Relaxed structures: I4/mcm CuAl2(211) on Im-3m Ir3Ge7(110)

3 cells of CuAl2(211) on 2 of Ir3Ge7(110), with [01-1] along [1-1-1]; the film is strained by −1.5% and −2.1% in the plane and +2.1% along its normal. The learned potential PET-MAD placed the film on the substrate, for up to three pairs of terminations. DFT then relaxed up to 6 Å on each side of the interface, with the rest of the substrate held and the rest of the film rigid, and the same atoms of each slab alone.

The interface (60 Al, 30 Cu, 56 Ge and 24 Ir atoms), relaxed in r2SCAN+rVV10:
170
Lattice="7.5121 0 0 2.504 14.1649 0 0 0 38.4" pbc="T T F"
Ge 3.639 2.723 7.402
Ge 1.381 4.335 7.393
Ge 8.648 9.805 7.402
Ge 6.389 11.417 7.393
Ge 5.09 0.007 8.861
Ge 6.699 2.28 8.861
Ge 5.816 4.811 8.866
Ge 2.586 7.09 8.861
Ge 7.418 7.074 8.866
Ge 4.195 9.362 8.861
Ge 3.312 11.893 8.866
Ge 4.914 14.156 8.866
Ir 1.677 2.371 9.121
Ir 3.331 4.712 9.12
Ir 6.685 9.453 9.121
Ir 8.339 11.795 9.12
Ge 3.792 2.626 10.441
Ge 1.211 4.452 10.44
Ge 8.8 9.709 10.441
Ge 6.219 11.535 10.44
Ge 0.82 1.162 11.054
Ir 5.822 1.194 11.115
Ge 4.185 5.92 11.055
Ir 6.696 5.891 11.122
Ge 5.828 8.244 11.054
Ir 3.318 8.277 11.115
Ir 4.192 12.974 11.122
Ge 9.193 13.002 11.055
Ge 6.259 3.543 11.949
Ge 3.755 10.626 11.949
Ge 3.756 0.003 11.951
Ge 1.252 7.086 11.951
Ir 4.206 2.338 13.042
Ir 8.314 4.745 13.042
Ir 1.702 9.42 13.042
Ir 5.81 11.827 13.042
Ge 1.666 2.356 13.073
Ge 3.342 4.727 13.073
Ge 6.674 9.438 13.073
Ge 8.35 11.809 13.073
Ge 6.26 0.885 13.593
Ge 6.26 6.197 13.593
Ge 3.756 7.968 13.593
Ge 3.756 13.28 13.593
Ir 0.812 1.151 15.141
Ge 3.347 1.174 15.133
Ge 5.015 3.519 15.128
Ge 7.509 3.538 15.107
Ge 1.666 5.92 15.101
Ir 4.202 5.924 15.141
Ir 5.826 8.223 15.127
Ge 8.352 8.249 15.083
Ge 2.526 10.637 15.084
Ge 5.001 10.62 15.092
Ge 6.664 13.004 15.107
Ir 9.192 13.024 15.134
Ge 6.248 6.21 16.622
Ge 6.297 0.853 16.658
Ge 3.796 7.946 16.655
Ge 3.693 13.304 16.676
Ge 3.277 4.633 17.131
Ir 1.786 9.367 17.087
Ge 6.746 9.534 17.142
Ge 8.27 11.696 17.127
Ir 5.715 11.876 17.124
Ir 4.253 2.287 17.25
Ge 1.717 2.39 17.184
Ir 8.27 4.766 17.176
Ge 6.252 3.522 18.231
Ge 8.749 7.175 18.177
Ge 3.799 10.602 18.194
Ge 6.229 14.112 18.269
Ge 4.106 5.831 19.085
Ir 6.652 5.942 19.112
Ge 5.92 8.333 19.105
Ge 9.062 12.836 19.137
Ir 5.959 1.144 19.151
Ir 3.438 8.272 19.193
Ir 4.091 13.085 19.19
Ge 0.964 1.313 19.282
Al 1.061 4.337 19.73
Al 3.944 2.433 20.089
Cu 2.865 11.049 20.426
Cu 1.849 6.523 20.464
Al 5.706 4.633 20.926
Al 5.356 11.844 20.943
Al 7.546 14.111 21.041
Al 1.867 8.902 21.144
Al 6.714 9.497 21.109
Cu 1.757 2.685 21.288
Cu 3.261 4.666 21.309
Cu 2.624 0.334 21.4
Al 6.752 2.124 21.355
Al 7.193 6.856 21.431
Al 4.069 7.141 21.384
Al 8.182 11.566 21.447
Al 2.959 13.372 21.438
Cu 4.285 9.582 21.625
Cu 4.876 3.337 22.728
Cu 6.517 12.884 22.848
Cu 5.688 8.091 22.93
Al 1.947 6.252 22.978
Al 2.803 11.011 23.054
Al 1.129 1.42 23.213
Al 7.309 4.098 23.259
Al 3.964 1.117 23.449
Al 4.874 5.698 23.514
Al 8.006 8.886 23.492
Al 5.679 10.562 23.503
Al 8.837 13.629 23.471
Al 2.618 3.653 23.737
Al 3.385 8.38 23.824
Al 4.29 13.075 23.856
Cu 6.309 1.894 23.984
Cu 7.189 6.559 23.991
Cu 8 11.347 24.015
Cu 0.269 0.439 25.248
Cu 1.143 5.129 25.155
Cu 1.964 9.903 25.225
Al 4.856 3.371 25.375
Al 5.715 8.085 25.438
Al 6.546 12.827 25.43
Al 2.605 1.263 25.762
Al 3.439 5.985 25.762
Al 4.274 10.707 25.762
Al 7.755 2.871 25.855
Al 8.589 7.592 25.855
Al 9.424 12.314 25.855
Al 5.506 0.748 26.174
Al 6.34 5.47 26.174
Al 7.175 10.192 26.174
Cu 2.574 3.685 26.382
Cu 3.409 8.406 26.382
Cu 4.243 13.128 26.382
Cu 4.04 2.229 27.585
Cu 4.875 6.951 27.585
Cu 5.71 11.673 27.585
Al 0.289 0.465 27.805
Al 1.124 5.187 27.805
Al 1.958 9.908 27.805
Al 6.36 3.044 28.121
Al 7.195 7.766 28.121
Al 8.03 12.487 28.121
Al 3.979 4.68 28.233
Al 4.814 9.402 28.233
Al 5.648 14.123 28.233
Al 1.76 2.59 28.526
Al 2.595 7.311 28.526
Al 3.43 12.033 28.526
Cu 5.52 0.74 28.725
Cu 6.355 5.462 28.725
Cu 7.19 10.183 28.725
Cu 7.829 4.003 30.023
Cu 8.663 8.724 30.023
Cu 9.498 13.446 30.023
Al 3.94 2.052 30.24
Al 4.775 6.773 30.24
Al 5.61 11.495 30.24
Al 6.895 1.725 30.561
Al 2.687 4.642 30.64
Al 7.73 6.446 30.561
Al 3.521 9.364 30.64
Al 8.565 11.168 30.561
Al 4.356 14.085 30.64
Al 5.48 4.206 30.713
Al 6.315 8.927 30.713
Al 7.15 13.649 30.713
Cu 1.7 2.337 31.059
Cu 2.534 7.059 31.059
Cu 3.369 11.781 31.059

The strained slab of I4/mcm CuAl2(211) alone (60 Al and 30 Cu atoms), relaxed in r2SCAN+rVV10:
90
Lattice="7.5121 0 0 2.504 14.1649 0 0 0 24" pbc="T T F"
Cu 1.194 1.661 6.758
Cu 2.033 6.383 6.759
Cu 2.867 11.105 6.759
Al 5.791 4.559 7.069
Al 6.624 9.281 7.069
Al 7.454 14.001 7.066
Al 3.511 2.3 7.249
Al 1.08 4.06 7.217
Al 4.352 7.021 7.246
Al 1.914 8.782 7.216
Al 5.186 11.743 7.245
Al 2.745 13.503 7.214
Al 6.473 1.949 7.575
Al 7.312 6.675 7.574
Al 8.146 11.397 7.574
Cu 2.594 0.028 7.777
Cu 3.432 4.751 7.776
Cu 4.266 9.472 7.777
Cu 4.899 3.313 9.052
Cu 5.734 8.035 9.053
Cu 6.567 12.756 9.053
Al 1.161 1.489 9.267
Al 1.997 6.211 9.268
Al 2.832 10.932 9.268
Al 7.25 4.123 9.57
Al 8.085 8.845 9.57
Al 8.919 13.567 9.569
Al 4.049 1.017 9.695
Al 4.883 5.739 9.695
Al 5.718 10.461 9.695
Al 2.612 3.616 10.004
Al 3.447 8.337 10.004
Al 4.281 13.059 10.004
Cu 6.372 1.845 10.199
Cu 7.207 6.567 10.199
Cu 8.042 11.288 10.199
Cu 0.305 0.403 11.426
Cu 1.14 5.125 11.426
Cu 1.975 9.847 11.426
Al 4.894 3.328 11.627
Al 5.729 8.05 11.628
Al 6.563 12.771 11.627
Al 2.622 1.228 11.96
Al 3.457 5.95 11.96
Al 4.292 10.672 11.96
Al 7.772 2.836 12.053
Al 8.607 7.558 12.053
Al 9.442 12.279 12.053
Al 5.523 0.714 12.372
Al 6.358 5.435 12.372
Al 7.193 10.157 12.372
Cu 2.592 3.65 12.58
Cu 3.426 8.372 12.58
Cu 4.261 13.093 12.58
Cu 4.058 2.195 13.783
Cu 4.893 6.916 13.783
Cu 5.727 11.638 13.783
Al 0.307 0.43 14.003
Al 1.141 5.152 14.003
Al 1.976 9.874 14.003
Al 6.378 3.009 14.319
Al 7.213 7.731 14.319
Al 8.047 12.452 14.319
Al 3.996 4.645 14.431
Al 4.831 9.367 14.431
Al 5.666 14.088 14.431
Al 1.778 2.555 14.724
Al 2.613 7.277 14.724
Al 3.447 11.998 14.724
Cu 5.538 0.705 14.923
Cu 6.373 5.427 14.923
Cu 7.207 10.149 14.923
Cu 7.846 3.968 16.222
Cu 8.681 8.69 16.222
Cu 9.516 13.411 16.222
Al 3.958 2.017 16.438
Al 4.793 6.739 16.438
Al 5.627 11.46 16.438
Al 6.913 1.69 16.759
Al 2.704 4.607 16.838
Al 7.748 6.412 16.759
Al 3.539 9.329 16.838
Al 8.582 11.133 16.759
Al 4.373 14.051 16.838
Al 5.498 4.171 16.911
Al 6.333 8.893 16.911
Al 7.167 13.614 16.911
Cu 1.717 2.303 17.257
Cu 2.552 7.024 17.257
Cu 3.387 11.746 17.257

The interface (60 Al, 30 Cu, 56 Ge and 24 Ir atoms), relaxed in r2SCAN+rVV10:
170
Lattice="7.5121 0 0 2.504 14.1649 0 0 0 38.4" pbc="T T F"
Ge 6.26 3.545 7.511
Ge 3.756 10.628 7.511
Ge 1.795 2.284 8.273
Ge 3.201 4.76 8.306
Ge 6.803 9.366 8.273
Ge 8.209 11.842 8.306
Ir 4.345 2.456 8.432
Ir 8.181 4.623 8.432
Ir 1.841 9.538 8.432
Ir 5.677 11.705 8.432
Ge 6.157 6.427 8.629
Ge 3.653 13.51 8.629
Ge 6.341 0.675 8.663
Ge 3.837 7.758 8.663
Ge 3.344 1.184 10.332
Ge 1.65 5.899 10.332
Ge 8.352 8.267 10.332
Ge 6.658 12.982 10.332
Ge 7.5 3.482 10.43
Ge 5.022 3.593 10.436
Ge 4.996 10.565 10.43
Ge 2.518 10.676 10.436
Ir 0.805 1.139 10.515
Ir 4.194 5.937 10.507
Ir 5.813 8.221 10.515
Ir 9.202 13.019 10.507
Ge 6.226 0.9 11.893
Ge 6.288 6.173 11.89
Ge 3.722 7.982 11.893
Ge 3.784 13.255 11.89
Ir 4.207 2.333 12.499
Ge 1.688 2.359 12.466
Ge 3.317 4.721 12.465
Ir 8.312 4.748 12.497
Ir 1.703 9.416 12.499
Ge 6.696 9.442 12.466
Ir 5.808 11.831 12.497
Ge 8.325 11.803 12.465
Ge 3.756 0 13.474
Ge 6.26 3.541 13.474
Ge 1.252 7.082 13.474
Ge 3.756 10.624 13.474
Ge 0.814 1.169 14.465
Ir 5.805 1.211 14.489
Ge 4.171 5.911 14.468
Ir 6.702 5.882 14.46
Ir 3.303 8.29 14.474
Ge 5.837 8.273 14.499
Ir 4.212 12.956 14.461
Ge 9.177 12.988 14.496
Ge 3.753 2.643 15.018
Ge 1.223 4.412 15.025
Ge 6.276 11.51 15.036
Ge 8.775 9.736 15.063
Ge 2.572 0.041 16.468
Ir 1.659 2.382 16.505
Ir 3.292 4.657 16.487
Ge 5.854 4.733 16.531
Ge 2.458 7.051 16.493
Ge 7.453 7.099 16.542
Ge 3.377 11.796 16.521
Ir 8.34 11.76 16.545
Ge 6.621 2.399 16.581
Ge 4.16 9.432 16.586
Ir 6.705 9.492 16.553
Ge 7.646 14.154 16.631
Ge 3.595 2.722 18.21
Ge 6.3 11.401 18.197
Ge 1.298 4.31 18.286
Ge 0.649 1.018 18.394
Ge 4.257 5.894 18.387
Ge 8.782 9.759 18.359
Ir 4.292 12.952 18.535
Ir 6.768 5.823 18.649
Ir 3.289 8.212 18.56
Ge 5.805 8.338 18.686
Ir 5.731 1.445 18.777
Ge 9.454 12.248 18.823
Ge 6.408 13.988 19.232
Ge 8.694 7.172 19.398
Al 6.134 3.737 19.847
Cu 3.715 10.566 20.009
Cu 2.026 0.98 20.358
Cu 2.91 5.909 20.413
Al 2.083 3.448 20.617
Al 7.539 8.889 20.729
Al 6.153 11.34 20.75
Al 8.412 13.566 20.722
Al 5.336 6.477 20.803
Al 4.321 1.933 20.928
Al 7.309 1.594 21.104
Al 2.897 8.36 21.107
Al 3.746 12.848 21.079
Al 7.928 5.661 21.285
Cu 5.213 9.057 21.309
Al 9.063 10.928 21.318
Cu 4.276 4.326 21.543
Cu 6.018 13.76 21.639
Cu 5.85 2.935 22.627
Cu 6.627 7.562 22.637
Cu 7.496 12.309 22.703
Al 3.752 10.541 22.801
Al 2.026 1.097 22.891
Al 2.891 5.856 22.912
Al 0.712 3.652 23.136
Al 4.985 0.634 23.345
Al 5.76 5.302 23.338
Al 8.925 8.437 23.285
Al 6.629 10.009 23.28
Al 9.786 13.148 23.258
Al 4.38 7.962 23.636
Al 3.516 3.212 23.66
Al 5.168 12.6 23.68
Cu 7.261 1.455 23.834
Cu 8.091 6.11 23.829
Cu 8.935 10.87 23.901
Cu 1.208 0.003 25.047
Cu 2.906 9.436 25.04
Cu 2.041 4.713 25.057
Al 5.795 2.929 25.246
Al 6.633 7.644 25.23
Al 7.467 12.37 25.276
Al 3.521 0.821 25.602
Al 4.356 5.543 25.602
Al 5.19 10.264 25.602
Al 1.159 2.429 25.695
Al 1.994 7.15 25.695
Al 2.828 11.872 25.695
Al 6.422 0.306 26.015
Al 7.257 5.028 26.015
Al 8.091 9.75 26.015
Cu 3.49 3.243 26.222
Cu 4.325 7.964 26.222
Cu 5.16 12.686 26.222
Cu 4.957 1.787 27.425
Cu 5.791 6.509 27.425
Cu 6.626 11.231 27.425
Al 1.205 0.023 27.645
Al 2.04 4.745 27.645
Al 2.875 9.466 27.645
Al 7.277 2.602 27.962
Al 8.111 7.324 27.962
Al 8.946 12.045 27.962
Al 4.895 4.238 28.073
Al 5.73 8.96 28.073
Al 6.564 13.681 28.073
Al 2.677 2.148 28.366
Al 3.511 6.869 28.366
Al 4.346 11.591 28.366
Cu 6.437 0.298 28.565
Cu 7.271 5.02 28.565
Cu 8.106 9.741 28.565
Cu 1.233 3.561 29.864
Cu 2.068 8.282 29.864
Cu 2.902 13.004 29.864
Al 4.857 1.61 30.08
Al 5.691 6.331 30.08
Al 6.526 11.053 30.08
Al 0.3 1.283 30.401
Al 1.134 6.004 30.401
Al 1.969 10.726 30.401
Al 3.603 4.2 30.48
Al 4.438 8.922 30.48
Al 5.272 13.643 30.48
Al 6.397 3.764 30.553
Al 7.231 8.485 30.553
Al 8.066 13.207 30.553
Cu 2.616 1.895 30.899
Cu 3.451 6.617 30.899
Cu 4.285 11.339 30.899

The interface (60 Al, 30 Cu, 56 Ge and 24 Ir atoms), relaxed in r2SCAN+rVV10:
170
Lattice="7.5121 0 0 2.504 14.1649 0 0 0 38.4" pbc="T T F"
Ge 0.786 1.124 7.571
Ge 4.208 5.966 7.565
Ge 5.794 8.207 7.571
Ge 9.216 13.048 7.565
Ir 5.906 1.133 7.886
Ir 6.598 5.951 7.888
Ir 3.402 8.215 7.886
Ir 4.094 13.033 7.888
Ge 3.749 -0.001 8.429
Ge 6.249 3.543 8.43
Ge 8.757 7.082 8.429
Ge 3.745 10.625 8.43
Ge 1.718 2.434 9.542
Ge 3.284 4.65 9.539
Ge 6.727 9.517 9.542
Ge 8.292 11.732 9.539
Ir 4.237 2.315 9.709
Ir 8.276 4.773 9.708
Ir 1.733 9.397 9.709
Ir 5.772 11.855 9.708
Ge 6.275 0.869 10.222
Ge 6.238 6.206 10.224
Ge 3.771 7.951 10.222
Ge 3.734 13.289 10.224
Ir 0.801 1.136 11.748
Ge 3.323 1.178 11.686
Ge 7.514 3.528 11.683
Ge 5.003 3.552 11.688
Ge 1.681 5.902 11.688
Ir 5.809 8.219 11.748
Ge 8.331 8.261 11.686
Ge 2.499 10.635 11.688
Ge 5.01 10.611 11.683
Ge 6.689 12.984 11.688
Ir 4.203 5.947 11.75
Ir 9.211 13.03 11.75
Ge 6.26 0.885 13.25
Ge 6.26 6.197 13.25
Ge 3.756 7.968 13.25
Ge 3.756 13.28 13.25
Ge 1.675 2.373 13.733
Ge 3.337 4.709 13.733
Ge 6.688 9.455 13.736
Ge 8.348 11.796 13.743
Ir 4.21 2.326 13.81
Ir 8.309 4.752 13.8
Ir 1.722 9.408 13.814
Ir 5.8 11.837 13.817
Ge 6.252 3.548 14.801
Ge 1.273 7.082 14.816
Ge 3.759 10.627 14.835
Ge 6.265 14.161 14.805
Ge 0.823 1.189 15.758
Ir 5.819 1.203 15.789
Ge 4.167 5.888 15.766
Ir 6.699 5.883 15.769
Ir 3.331 8.275 15.818
Ge 5.856 8.261 15.765
Ir 4.197 12.974 15.811
Ge 9.175 12.983 15.791
Ge 3.777 2.654 16.289
Ge 1.25 4.45 16.26
Ge 8.794 9.755 16.275
Ge 6.271 11.522 16.277
Ir 1.677 2.437 17.744
Ge 2.512 0.111 17.829
Ir 3.329 4.65 17.751
Ge 7.541 7.092 17.848
Ir 6.757 9.473 17.76
Ir 8.294 11.776 17.765
Ge 6.696 2.415 17.869
Ge 4.254 9.372 17.938
Ge 5.144 0.04 17.987
Ge 5.804 4.856 17.965
Ge 2.673 7.058 18.05
Ge 3.3 11.932 18.015
Ge 9.067 9.565 19.016
Ge 6.007 11.636 18.989
Ge 1.192 4.505 19.109
Ge 3.77 2.637 19.249
Cu 5.863 1.489 20.006
Cu 6.911 5.973 19.976
Al 6.686 8.514 20.222
Al 4.561 13.494 20.241
Al 0.966 2.038 20.29
Al 3.861 9.043 20.463
Cu 7.694 10.97 20.45
Al 3.336 4.657 20.705
Al 7.766 13.354 20.727
Al 1.692 6.979 20.817
Al 2.535 11.721 20.753
Al 6.063 3.797 20.956
Al 4.819 6.657 21.19
Cu 7.478 0.025 21.347
Al 3.609 1.298 21.376
Al 5.364 11.004 21.399
Cu 0.86 4.621 21.457
Cu 9.062 9.351 21.505
Cu 2.332 3.163 22.543
Cu 3.144 7.972 22.635
Cu 3.981 12.67 22.589
Al 6.011 1.468 22.704
Al 6.953 6.113 22.792
Al 7.768 10.914 22.939
Al 5.554 8.73 23.047
Al 1.388 0.932 23.211
Al 4.627 4.019 23.213
Al 6.33 13.413 23.182
Al 2.303 5.647 23.274
Al 3.106 10.387 23.256
Al 7.539 3.508 23.599
Al 8.371 8.213 23.634
Al 9.23 13.052 23.557
Cu 3.754 1.729 23.802
Cu 4.642 6.495 23.755
Cu 5.424 11.188 23.84
Cu 5.251 0.328 24.993
Cu 6.082 5.044 24.993
Cu 6.903 9.742 25
Al 2.317 3.246 25.194
Al 3.157 7.969 25.204
Al 3.983 12.711 25.2
Al 7.559 1.147 25.544
Al 8.393 5.869 25.544
Al 9.228 10.59 25.544
Al 5.197 2.755 25.637
Al 6.031 7.476 25.637
Al 6.866 12.198 25.637
Al 2.948 0.632 25.956
Al 3.782 5.354 25.956
Al 4.617 10.075 25.956
Cu 7.528 3.569 26.164
Cu 8.363 8.29 26.164
Cu 9.197 13.012 26.164
Cu 1.482 2.113 27.367
Cu 2.317 6.835 27.367
Cu 3.152 11.556 27.367
Al 5.243 0.349 27.587
Al 6.078 5.07 27.587
Al 6.912 9.792 27.587
Al 3.802 2.928 27.904
Al 4.637 7.649 27.904
Al 5.472 12.371 27.904
Al 1.421 4.564 28.015
Al 2.256 9.285 28.015
Al 3.09 14.007 28.015
Al 6.715 2.473 28.308
Al 7.549 7.195 28.308
Al 8.384 11.917 28.308
Cu 2.962 0.624 28.507
Cu 3.797 5.345 28.507
Cu 4.632 10.067 28.507
Cu 5.271 3.886 29.806
Cu 6.105 8.608 29.806
Cu 6.94 13.329 29.806
Al 1.382 1.935 30.022
Al 2.217 6.657 30.022
Al 3.052 11.379 30.022
Al 4.337 1.608 30.343
Al 5.172 6.33 30.343
Al 6.007 11.052 30.343
Al 7.641 4.526 30.422
Al 8.475 9.248 30.422
Al 9.31 13.969 30.422
Al 2.922 4.089 30.495
Al 3.757 8.811 30.495
Al 4.592 13.533 30.495
Cu 6.654 2.221 30.841
Cu 7.489 6.943 30.841
Cu 8.323 11.664 30.841
